Relaxed structures from a DFT study of a neutral Sb atom on Si's site in H-covered Si(110)

They can include metastable forms, forms that only their symmetry keeps from distorting, and reference structures, such as a clean host or a free molecule. Many lattices were held, and may come from another functional. Learned potentials proposed many of the starting structures, and made any amorphous part.

A slab (24 H, 1 Sb and 107 Si atoms, net moment 1 μB), relaxed in r2SCAN+rVV10 with the first 24 atoms held:
132
Lattice="11.5311 0 0 0 10.8716 0 0 0 30" pbc="T T F"
H 0 0.499 6
H 3.844 0.499 6
H 7.687 0.499 6
H 1.922 3.578 6
H 5.766 3.578 6
H 9.609 3.578 6
H 0 5.934 6
H 3.844 5.934 6
H 7.687 5.934 6
H 1.922 9.014 6
H 5.766 9.014 6
H 9.609 9.014 6
Si 0 1.359 7.217
Si 3.844 1.359 7.217
Si 7.687 1.359 7.217
Si 1.922 2.718 7.217
Si 5.766 2.718 7.217
Si 9.609 2.718 7.217
Si 0 6.795 7.217
Si 3.844 6.795 7.217
Si 7.687 6.795 7.217
Si 1.922 8.154 7.217
Si 5.766 8.154 7.217
Si 9.609 8.154 7.217
Si 1.922 4.078 9.127
Si 5.765 4.078 9.128
Si 9.609 4.078 9.127
Si 0 5.434 9.127
Si 3.844 5.434 9.128
Si 7.687 5.434 9.128
Si 1.922 9.514 9.127
Si 5.766 9.514 9.128
Si 9.609 9.514 9.127
Si 0 10.87 9.127
Si 3.844 10.87 9.128
Si 7.687 10.87 9.128
Si 0 1.36 11.043
Si 3.844 1.359 11.045
Si 7.687 1.359 11.045
Si 1.922 2.716 11.043
Si 5.765 2.717 11.044
Si 9.609 2.717 11.043
Si 0 6.795 11.043
Si 3.844 6.795 11.044
Si 7.686 6.795 11.043
Si 1.921 8.152 11.042
Si 5.765 8.153 11.045
Si 9.609 8.152 11.042
Si 1.922 4.079 12.96
Si 5.765 4.079 12.959
Si 9.608 4.08 12.96
Si -0.001 5.433 12.961
Si 3.843 5.434 12.961
Si 7.686 5.434 12.961
Si 1.921 9.513 12.959
Si 5.765 9.512 12.963
Si 9.609 9.513 12.959
Si -0.001 10.868 12.959
Si 3.843 10.867 12.963
Si 7.686 10.867 12.963
Si 3.842 1.358 14.879
Si 7.687 1.358 14.879
Si 11.53 1.362 14.873
Si 1.922 2.717 14.876
Si 5.764 2.715 14.874
Si 9.607 2.717 14.876
Si -0.001 6.793 14.879
Si 3.842 6.794 14.879
Si 7.686 6.794 14.879
Si 1.921 8.154 14.877
Si 5.764 8.154 14.883
Si 9.608 8.154 14.877
Si 11.529 0.003 16.788
Si 1.921 4.078 16.792
Si 5.764 4.082 16.789
Si 9.606 4.078 16.791
Si 3.841 5.431 16.795
Si 7.687 5.431 16.795
Si 11.529 5.424 16.79
Si 1.915 9.522 16.788
Si 5.763 9.52 16.799
Si 9.612 9.522 16.789
Si 3.841 10.869 16.798
Si 7.686 10.869 16.798
Si 3.834 1.358 18.719
Si 7.691 1.358 18.719
Si 11.528 1.356 18.711
Si 1.915 2.721 18.713
Si 5.763 2.709 18.698
Si 9.61 2.721 18.713
Si 3.834 6.808 18.699
Si 7.692 6.808 18.699
Si 11.529 6.78 18.706
Si 1.906 8.156 18.698
Si 5.763 8.159 18.715
Si 9.621 8.155 18.698
Si 5.762 4.216 20.494
Si 1.914 4.081 20.629
Si 9.609 4.083 20.627
Si 11.528 5.44 20.636
Si 3.803 5.478 20.63
Si 7.72 5.479 20.63
Si 1.901 9.493 20.626
Si 5.763 9.503 20.646
Si 9.625 9.493 20.625
Si 3.828 10.832 20.609
Si 7.698 10.833 20.609
Si 11.528 10.869 20.625
Si 11.528 1.353 22.541
Si 9.648 2.734 22.549
Si 1.908 8.147 22.55
Si 3.651 1.228 22.565
Si 7.875 1.228 22.565
Si 1.878 2.733 22.55
Sb 5.763 2.686 22.588
Si 3.834 6.814 22.556
Si 7.69 6.815 22.556
Si 11.527 6.794 22.552
Si 5.762 8.147 22.56
Si 9.616 8.148 22.55
H 3.733 0.414 23.812
H 7.794 0.415 23.812
H 11.526 0.507 23.774
H 1.926 3.562 23.793
H 9.6 3.563 23.791
H 3.837 5.924 23.759
H 7.687 5.924 23.759
H 11.527 5.923 23.767
H 1.903 9.026 23.76
H 5.761 9.019 23.776
H 9.621 9.027 23.761
H 5.761 3.652 23.996

A slab (24 H, 1 Sb and 107 Si atoms, net moment 1 μB), relaxed in r2SCAN+rVV10 with the first 24 atoms held:
132
Lattice="11.5311 0 0 0 10.8716 0 0 0 30" pbc="T T F"
H 0 0.499 6
H 3.844 0.499 6
H 7.687 0.499 6
H 1.922 3.578 6
H 5.766 3.578 6
H 9.609 3.578 6
H 0 5.934 6
H 3.844 5.934 6
H 7.687 5.934 6
H 1.922 9.014 6
H 5.766 9.014 6
H 9.609 9.014 6
Si 0 1.359 7.217
Si 3.844 1.359 7.217
Si 7.687 1.359 7.217
Si 1.922 2.718 7.217
Si 5.766 2.718 7.217
Si 9.609 2.718 7.217
Si 0 6.795 7.217
Si 3.844 6.795 7.217
Si 7.687 6.795 7.217
Si 1.922 8.154 7.217
Si 5.766 8.154 7.217
Si 9.609 8.154 7.217
Si 1.922 4.078 9.128
Si 5.766 4.079 9.127
Si 9.609 4.078 9.128
Si 0 5.435 9.128
Si 3.844 5.435 9.129
Si 7.687 5.435 9.129
Si 1.922 9.514 9.127
Si 5.766 9.513 9.129
Si 9.61 9.514 9.128
Si 0 10.87 9.127
Si 3.844 10.869 9.128
Si 7.687 10.869 9.128
Si 0 1.36 11.043
Si 3.844 1.359 11.044
Si 7.686 1.359 11.044
Si 1.922 2.715 11.042
Si 5.765 2.715 11.039
Si 9.608 2.715 11.042
Si 0 6.796 11.044
Si 3.844 6.797 11.045
Si 7.687 6.797 11.045
Si 1.921 8.152 11.042
Si 5.765 8.153 11.045
Si 9.609 8.152 11.043
Si -0.001 -0.001 12.96
Si 1.923 4.075 12.959
Si 5.765 4.077 12.954
Si 9.607 4.075 12.959
Si 0 5.43 12.958
Si 3.842 5.435 12.962
Si 7.687 5.435 12.962
Si 1.921 9.511 12.961
Si 5.765 9.512 12.965
Si 9.609 9.511 12.961
Si 3.842 10.87 12.962
Si 7.687 10.87 12.961
Si 3.84 1.359 14.88
Si 7.688 1.359 14.88
Si 11.529 1.365 14.875
Si 1.921 2.714 14.875
Si 5.764 2.709 14.868
Si 9.607 2.714 14.875
Si 3.842 6.796 14.881
Si 7.687 6.796 14.881
Si 11.53 6.787 14.875
Si 1.915 8.143 14.873
Si 5.764 8.147 14.882
Si 9.613 8.143 14.873
Si 11.529 0.01 16.79
Si 1.917 4.073 16.794
Si 5.763 4.085 16.771
Si 9.609 4.072 16.794
Si 3.836 5.436 16.799
Si 7.69 5.436 16.799
Si 11.528 5.434 16.796
Si 1.905 9.505 16.787
Si 5.764 9.507 16.799
Si 9.622 9.505 16.787
Si 3.832 10.854 16.786
Si 7.695 10.854 16.786
Si 5.763 2.59 18.572
Si 3.806 1.326 18.711
Si 7.719 1.326 18.711
Si 11.528 1.364 18.714
Si 1.917 2.719 18.716
Si 9.608 2.719 18.716
Si 3.831 6.819 18.699
Si 7.695 6.82 18.699
Si 11.528 6.786 18.719
Si 1.903 8.157 18.713
Si 5.763 8.152 18.721
Si 9.623 8.157 18.712
Si 11.528 0.012 20.634
Si 1.89 4.06 20.648
Si 9.634 4.06 20.648
Si 1.907 9.508 20.637
Si 5.762 9.507 20.64
Si 9.618 9.507 20.637
Si 3.834 10.858 20.638
Si 7.691 10.857 20.637
Sb 5.762 4.047 20.704
Si 11.528 5.445 20.651
Si 3.681 5.561 20.664
Si 7.843 5.561 20.664
Si 3.779 1.288 22.59
Si 7.744 1.288 22.59
Si 11.527 1.363 22.555
Si 1.914 2.708 22.565
Si 9.608 2.708 22.566
Si 11.527 6.806 22.567
Si 3.814 6.862 22.604
Si 7.708 6.862 22.604
Si 1.887 8.187 22.578
Si 5.761 8.167 22.567
Si 9.635 8.186 22.578
Si 5.762 2.51 22.777
H 3.69 0.375 23.771
H 7.833 0.375 23.77
H 11.527 0.49 23.769
H 1.928 3.579 23.78
H 9.595 3.579 23.781
H 3.819 5.941 23.782
H 7.703 5.941 23.782
H 11.527 5.934 23.782
H 1.849 9.082 23.775
H 5.761 9.057 23.769
H 9.673 9.082 23.775
H 5.762 3.46 23.928

A slab (24 H, 1 Sb and 107 Si atoms, net moment 1 μB), relaxed in r2SCAN+rVV10 with the first 24 atoms held:
132
Lattice="11.5311 0 0 0 10.8716 0 0 0 30" pbc="T T F"
H 0 0.499 6
H 3.844 0.499 6
H 7.687 0.499 6
H 1.922 3.578 6
H 5.766 3.578 6
H 9.609 3.578 6
H 0 5.934 6
H 3.844 5.934 6
H 7.687 5.934 6
H 1.922 9.014 6
H 5.766 9.014 6
H 9.609 9.014 6
Si 0 1.359 7.217
Si 3.844 1.359 7.217
Si 7.687 1.359 7.217
Si 1.922 2.718 7.217
Si 5.766 2.718 7.217
Si 9.609 2.718 7.217
Si 0 6.795 7.217
Si 3.844 6.795 7.217
Si 7.687 6.795 7.217
Si 1.922 8.154 7.217
Si 5.766 8.154 7.217
Si 9.609 8.154 7.217
Si 1.923 4.079 9.127
Si 5.766 4.08 9.123
Si 9.609 4.079 9.127
Si 0 5.434 9.128
Si 3.844 5.435 9.128
Si 7.687 5.435 9.128
Si 1.921 9.513 9.128
Si 5.765 9.512 9.129
Si 9.61 9.513 9.128
Si 0 10.87 9.127
Si 3.844 10.868 9.128
Si 7.687 10.868 9.128
Si 0 1.363 11.041
Si 3.843 1.358 11.043
Si 7.688 1.358 11.043
Si 1.923 2.716 11.041
Si 5.765 2.714 11.034
Si 9.607 2.716 11.041
Si 0 6.794 11.045
Si 3.843 6.795 11.046
Si 7.688 6.795 11.046
Si 1.921 8.153 11.044
Si 5.765 8.152 11.047
Si 9.61 8.153 11.044
Si 5.765 4.08 12.946
Si -0.001 0.005 12.958
Si 1.922 4.075 12.96
Si 9.608 4.075 12.96
Si -0.001 5.425 12.958
Si 3.841 5.432 12.964
Si 7.689 5.433 12.964
Si 1.915 9.519 12.959
Si 5.765 9.516 12.966
Si 9.614 9.519 12.959
Si 3.841 10.868 12.962
Si 7.689 10.868 12.962
Si 5.763 2.704 14.848
Si 3.835 1.355 14.883
Si 7.692 1.355 14.883
Si 11.529 1.354 14.885
Si 1.916 2.718 14.881
Si 9.611 2.718 14.881
Si -0.001 6.777 14.876
Si 3.833 6.808 14.871
Si 7.697 6.808 14.871
Si 1.905 8.154 14.871
Si 5.765 8.155 14.883
Si 9.625 8.154 14.871
Si 5.764 4.205 16.641
Si 1.916 4.075 16.801
Si 9.611 4.075 16.801
Si 11.529 5.432 16.806
Si 3.808 5.467 16.797
Si 7.719 5.467 16.796
Si 1.903 9.494 16.801
Si 5.764 9.504 16.808
Si 9.624 9.494 16.801
Si 3.828 10.833 16.777
Si 7.7 10.833 16.777
Si 11.529 10.869 16.806
Si 3.676 1.225 18.737
Si 7.85 1.225 18.737
Si 11.528 1.347 18.733
Si 1.891 2.733 18.732
Sb 5.763 2.721 18.748
Si 9.636 2.733 18.733
Si 3.839 6.794 18.737
Si 7.687 6.794 18.737
Si 11.528 6.781 18.733
Si 1.913 8.15 18.735
Si 5.763 8.15 18.733
Si 9.612 8.15 18.735
Si 1.918 4.072 20.664
Si 9.608 4.072 20.664
Si 11.529 5.429 20.657
Si 3.808 5.47 20.681
Si 7.718 5.471 20.681
Si 1.898 9.483 20.672
Si 5.763 9.497 20.658
Si 9.627 9.484 20.673
Si 3.824 10.824 20.69
Si 7.701 10.825 20.69
Si 11.528 10.866 20.658
Si 5.763 4.197 20.854
Si 3.828 1.354 22.573
Si 7.695 1.354 22.574
Si 11.527 1.358 22.568
Si 1.914 2.703 22.57
Si 5.761 2.679 22.641
Si 9.609 2.704 22.571
Si 3.827 6.825 22.597
Si 7.7 6.826 22.596
Si 11.529 6.768 22.586
Si 1.893 8.14 22.597
Si 5.763 8.148 22.579
Si 9.634 8.141 22.597
H 3.822 0.481 23.787
H 7.701 0.481 23.788
H 11.527 0.49 23.785
H 1.922 3.574 23.785
H 9.602 3.574 23.786
H 3.838 5.931 23.795
H 7.689 5.932 23.794
H 11.528 5.883 23.79
H 1.869 9.028 23.799
H 5.763 9.036 23.782
H 9.657 9.029 23.799
H 5.761 3.478 23.904

A slab (24 H, 1 Sb and 107 Si atoms, net moment 1 μB), relaxed in r2SCAN+rVV10 with the first 24 atoms held:
132
Lattice="11.5311 0 0 0 10.8716 0 0 0 30" pbc="T T F"
H 0 0.499 6
H 3.844 0.499 6
H 7.687 0.499 6
H 1.922 3.578 6
H 5.766 3.578 6
H 9.609 3.578 6
H 0 5.934 6
H 3.844 5.934 6
H 7.687 5.934 6
H 1.922 9.014 6
H 5.766 9.014 6
H 9.609 9.014 6
Si 0 1.359 7.217
Si 3.844 1.359 7.217
Si 7.687 1.359 7.217
Si 1.922 2.718 7.217
Si 5.766 2.718 7.217
Si 9.609 2.718 7.217
Si 0 6.795 7.217
Si 3.844 6.795 7.217
Si 7.687 6.795 7.217
Si 1.922 8.154 7.217
Si 5.766 8.154 7.217
Si 9.609 8.154 7.217
Si 0 -0.001 9.129
Si 1.923 4.078 9.127
Si 5.765 4.081 9.12
Si 9.608 4.078 9.127
Si 0 5.431 9.126
Si 3.843 5.435 9.128
Si 7.688 5.436 9.128
Si 1.921 9.513 9.129
Si 5.765 9.513 9.13
Si 9.61 9.513 9.129
Si 3.842 10.869 9.129
Si 7.688 10.87 9.129
Si -0.001 1.367 11.041
Si 3.84 1.36 11.045
Si 7.689 1.36 11.045
Si 1.921 2.718 11.043
Si 5.764 2.713 11.028
Si 9.608 2.718 11.043
Si -0.001 6.787 11.043
Si 3.842 6.797 11.046
Si 7.688 6.796 11.046
Si 1.915 8.146 11.041
Si 5.765 8.15 11.049
Si 9.614 8.146 11.041
Si 5.763 4.087 12.93
Si 11.529 0.014 12.959
Si 1.915 4.073 12.966
Si 9.61 4.073 12.966
Si 3.834 5.437 12.965
Si 7.691 5.437 12.966
Si 11.528 5.437 12.969
Si 1.903 9.51 12.954
Si 5.763 9.51 12.967
Si 9.623 9.51 12.954
Si 3.831 10.855 12.953
Si 7.696 10.856 12.953
Si 5.761 2.588 14.723
Si 3.804 1.323 14.881
Si 7.716 1.322 14.881
Si 11.525 1.356 14.892
Si 1.912 2.714 14.886
Si 9.607 2.714 14.886
Si 3.825 6.83 14.86
Si 7.697 6.83 14.861
Si 11.526 6.793 14.891
Si 1.899 8.168 14.884
Si 5.761 8.158 14.892
Si 9.622 8.169 14.884
Si 11.523 0.005 16.82
Si 1.884 4.055 16.818
Sb 5.757 4.069 16.824
Si 9.631 4.054 16.818
Si 11.523 5.442 16.819
Si 3.669 5.565 16.818
Si 7.846 5.563 16.817
Si 1.909 9.507 16.821
Si 5.757 9.508 16.818
Si 9.606 9.507 16.821
Si 3.833 10.864 16.82
Si 7.682 10.864 16.82
Si 11.519 1.353 18.749
Si 1.907 2.713 18.749
Si 9.6 2.712 18.75
Si 11.52 6.792 18.747
Si 5.756 8.159 18.745
Si 3.799 1.319 18.762
Si 7.708 1.319 18.763
Si 3.82 6.828 18.777
Si 7.692 6.827 18.777
Si 1.894 8.169 18.76
Si 9.616 8.17 18.76
Si 5.753 2.589 18.925
Si 11.517 0.014 20.684
Si 1.906 4.073 20.666
Si 5.753 4.082 20.728
Si 9.599 4.071 20.667
Si 3.826 5.433 20.67
Si 7.681 5.433 20.67
Si 11.518 5.432 20.664
Si 1.89 9.508 20.691
Si 5.753 9.508 20.671
Si 9.614 9.507 20.692
Si 3.819 10.852 20.689
Si 7.686 10.852 20.69
Si 3.824 1.364 22.588
Si 7.678 1.363 22.59
Si 11.516 1.381 22.591
Si 1.91 2.716 22.583
Si 5.751 2.7 22.627
Si 9.591 2.715 22.584
Si 3.828 6.798 22.581
Si 7.675 6.798 22.581
Si 11.516 6.779 22.587
Si 1.898 8.128 22.591
Si 5.751 8.136 22.577
Si 9.603 8.128 22.591
H 3.811 0.489 23.801
H 7.69 0.489 23.802
H 11.516 0.504 23.801
H 1.919 3.6 23.788
H 9.582 3.6 23.789
H 3.833 5.915 23.787
H 7.668 5.915 23.787
H 11.516 5.892 23.79
H 1.899 8.998 23.807
H 5.751 9.012 23.789
H 9.602 8.998 23.807
H 5.75 3.544 23.86

A slab (24 H, 1 Sb and 107 Si atoms, net moment 1 μB), relaxed in r2SCAN+rVV10 with the first 24 atoms held:
132
Lattice="11.5311 0 0 0 10.8716 0 0 0 30" pbc="T T F"
H 0 0.499 6
H 3.844 0.499 6
H 7.687 0.499 6
H 1.922 3.578 6
H 5.766 3.578 6
H 9.609 3.578 6
H 0 5.934 6
H 3.844 5.934 6
H 7.687 5.934 6
H 1.922 9.014 6
H 5.766 9.014 6
H 9.609 9.014 6
Si 0 1.359 7.217
Si 3.844 1.359 7.217
Si 7.687 1.359 7.217
Si 1.922 2.718 7.217
Si 5.766 2.718 7.217
Si 9.609 2.718 7.217
Si 0 6.795 7.217
Si 3.844 6.795 7.217
Si 7.687 6.795 7.217
Si 1.922 8.154 7.217
Si 5.766 8.154 7.217
Si 9.609 8.154 7.217
Si -0.001 0.012 9.13
Si 1.916 4.076 9.131
Si 5.764 4.094 9.106
Si 9.612 4.076 9.131
Si 3.834 5.438 9.133
Si 7.695 5.438 9.133
Si 11.53 5.439 9.133
Si 1.907 9.515 9.124
Si 5.765 9.512 9.131
Si 9.623 9.515 9.123
Si 3.833 10.857 9.12
Si 7.696 10.857 9.12
Si 5.763 2.595 10.899
Si 3.808 1.326 11.045
Si 7.718 1.326 11.045
Si 3.826 6.833 11.026
Si 7.699 6.833 11.026
Si 1.901 8.171 11.049
Si 9.623 8.172 11.049
Si 11.528 1.359 11.058
Si 1.915 2.72 11.052
Si 9.61 2.72 11.052
Si 11.528 6.794 11.055
Si 5.762 8.162 11.057
Si 11.525 0.01 12.986
Si 1.886 4.06 12.984
Sb 5.76 4.075 12.995
Si 9.633 4.06 12.984
Si 11.525 5.447 12.985
Si 3.671 5.569 12.986
Si 7.848 5.569 12.985
Si 1.91 9.511 12.986
Si 5.76 9.513 12.983
Si 9.609 9.512 12.985
Si 3.834 10.868 12.985
Si 7.684 10.869 12.984
Si 3.8 1.325 14.925
Si 7.712 1.326 14.925
Si 11.521 1.361 14.913
Si 1.909 2.718 14.917
Si 9.603 2.719 14.917
Si 3.821 6.834 14.945
Si 7.695 6.835 14.944
Si 11.522 6.797 14.914
Si 1.896 8.172 14.923
Si 5.757 8.162 14.91
Si 9.618 8.174 14.922
Si 5.755 2.59 15.092
Si 11.522 0.018 16.845
Si 1.908 4.078 16.838
Si 9.603 4.078 16.837
Si 3.827 5.44 16.84
Si 7.684 5.44 16.838
Si 11.521 5.441 16.836
Si 5.756 9.512 16.836
Si 5.755 4.09 16.884
Si 1.897 9.513 16.853
Si 9.617 9.515 16.852
Si 3.824 10.859 16.853
Si 7.689 10.859 16.852
Si 3.829 1.365 18.761
Si 7.678 1.364 18.759
Si 11.519 1.372 18.762
Si 1.91 2.724 18.762
Si 5.754 2.718 18.789
Si 9.596 2.724 18.76
Si 3.832 6.798 18.761
Si 7.678 6.797 18.759
Si 11.52 6.789 18.763
Si 1.905 8.148 18.765
Si 9.604 8.149 18.763
Si 5.755 8.151 18.753
Si 3.832 0.001 20.676
Si 7.677 0.001 20.675
Si 11.519 0.004 20.674
Si 1.912 4.081 20.681
Si 5.753 4.083 20.702
Si 9.596 4.079 20.68
Si 3.832 5.441 20.683
Si 7.676 5.439 20.68
Si 11.519 5.434 20.682
Si 1.909 9.516 20.677
Si 5.755 9.515 20.67
Si 9.6 9.515 20.676
Si 3.831 1.366 22.588
Si 7.676 1.364 22.587
Si 11.518 1.369 22.585
Si 1.91 2.708 22.586
Si 5.754 2.707 22.604
Si 9.595 2.707 22.586
Si 3.832 6.814 22.588
Si 7.677 6.811 22.586
Si 11.518 6.807 22.586
Si 1.908 8.15 22.587
Si 5.756 8.152 22.582
Si 9.599 8.151 22.587
H 3.827 0.489 23.798
H 7.68 0.487 23.798
H 11.518 0.495 23.797
H 1.91 3.58 23.8
H 5.755 3.565 23.827
H 9.595 3.58 23.8
H 3.835 5.94 23.801
H 7.675 5.937 23.799
H 11.518 5.935 23.801
H 1.904 9.023 23.801
H 5.757 9.03 23.792
H 9.601 9.023 23.8

A slab (23 H, 1 Sb and 107 Si atoms), relaxed in r2SCAN+rVV10 with the first 24 atoms held:
131
Lattice="11.5311 0 0 0 10.8716 0 0 0 30" pbc="T T F"
H 0 0.499 6
H 3.844 0.499 6
H 7.687 0.499 6
H 1.922 3.578 6
H 5.766 3.578 6
H 9.609 3.578 6
H 0 5.934 6
H 3.844 5.934 6
H 7.687 5.934 6
H 1.922 9.014 6
H 5.766 9.014 6
H 9.609 9.014 6
Si 0 1.359 7.217
Si 3.844 1.359 7.217
Si 7.687 1.359 7.217
Si 1.922 2.718 7.217
Si 5.766 2.718 7.217
Si 9.609 2.718 7.217
Si 0 6.795 7.217
Si 3.844 6.795 7.217
Si 7.687 6.795 7.217
Si 1.922 8.154 7.217
Si 5.766 8.154 7.217
Si 9.609 8.154 7.217
Si 1.922 4.078 9.128
Si 5.765 4.077 9.129
Si 9.609 4.078 9.128
Si 0 5.435 9.128
Si 3.844 5.434 9.128
Si 7.687 5.434 9.128
Si 1.922 9.514 9.128
Si 5.765 9.513 9.128
Si 9.609 9.514 9.128
Si 0 10.87 9.128
Si 3.844 10.87 9.128
Si 7.687 10.87 9.128
Si 0 1.359 11.045
Si 3.844 1.359 11.046
Si 7.687 1.359 11.045
Si 1.921 2.717 11.044
Si 5.765 2.717 11.048
Si 9.61 2.717 11.044
Si 0 6.795 11.046
Si 3.844 6.795 11.045
Si 7.687 6.795 11.045
Si 1.922 8.153 11.044
Si 5.766 8.153 11.045
Si 9.609 8.153 11.044
Si 3.844 0 12.965
Si 7.687 0 12.965
Si 1.922 4.077 12.964
Si 5.766 4.076 12.969
Si 9.609 4.076 12.964
Si 0 5.435 12.965
Si 3.844 5.435 12.964
Si 7.688 5.435 12.964
Si 1.922 9.512 12.964
Si 5.766 9.513 12.964
Si 9.609 9.512 12.964
Si 0 10.87 12.964
Si 0.001 1.359 14.883
Si 3.845 1.359 14.885
Si 7.687 1.359 14.885
Si 1.922 2.717 14.883
Si 5.766 2.719 14.893
Si 9.61 2.716 14.883
Si 0.001 6.794 14.885
Si 3.845 6.794 14.883
Si 7.687 6.794 14.884
Si 1.923 8.152 14.884
Si 5.766 8.154 14.884
Si 9.61 8.153 14.884
Si 0.001 0 16.803
Si 3.844 0 16.804
Si 7.688 0.001 16.804
Si 1.923 4.075 16.803
Si 5.767 4.075 16.818
Si 9.61 4.075 16.803
Si 0.001 5.433 16.803
Si 3.845 5.434 16.803
Si 7.688 5.434 16.803
Si 1.922 9.513 16.803
Si 5.766 9.513 16.804
Si 9.61 9.513 16.803
Si 0.002 1.36 18.721
Si 3.845 1.359 18.725
Si 7.689 1.359 18.725
Si 1.923 2.718 18.724
Si 5.767 2.715 18.744
Si 9.611 2.717 18.724
Si 0.001 6.791 18.722
Si 3.844 6.795 18.719
Si 7.691 6.795 18.72
Si 1.921 8.151 18.72
Si 5.767 8.151 18.722
Si 9.613 8.151 18.721
Si 1.925 4.076 20.642
Si 9.608 4.076 20.643
Si 0.001 5.432 20.642
Si 3.845 5.44 20.64
Si 7.689 5.44 20.641
Si 1.923 9.51 20.637
Si 5.767 9.505 20.642
Si 9.612 9.51 20.638
Si 0.002 10.868 20.635
Si 3.849 10.865 20.636
Si 7.686 10.865 20.636
Si 5.767 4.086 20.655
Si 0.002 1.36 22.543
Si 1.914 2.7 22.545
Si 9.621 2.7 22.545
Si 0.002 6.801 22.548
Si 1.921 8.145 22.547
Si 9.615 8.145 22.548
Si 3.802 1.325 22.561
Si 7.733 1.325 22.562
Si 3.842 6.806 22.551
Si 7.693 6.807 22.552
Si 5.767 8.142 22.555
Sb 5.768 2.943 22.995
H 3.738 0.433 23.758
H 7.797 0.433 23.759
H 0.002 0.491 23.759
H 1.924 3.563 23.766
H 9.612 3.562 23.766
H 0.003 5.932 23.764
H 3.834 5.936 23.766
H 7.701 5.936 23.768
H 1.917 9.016 23.762
H 5.767 9.019 23.766
H 9.619 9.016 23.763
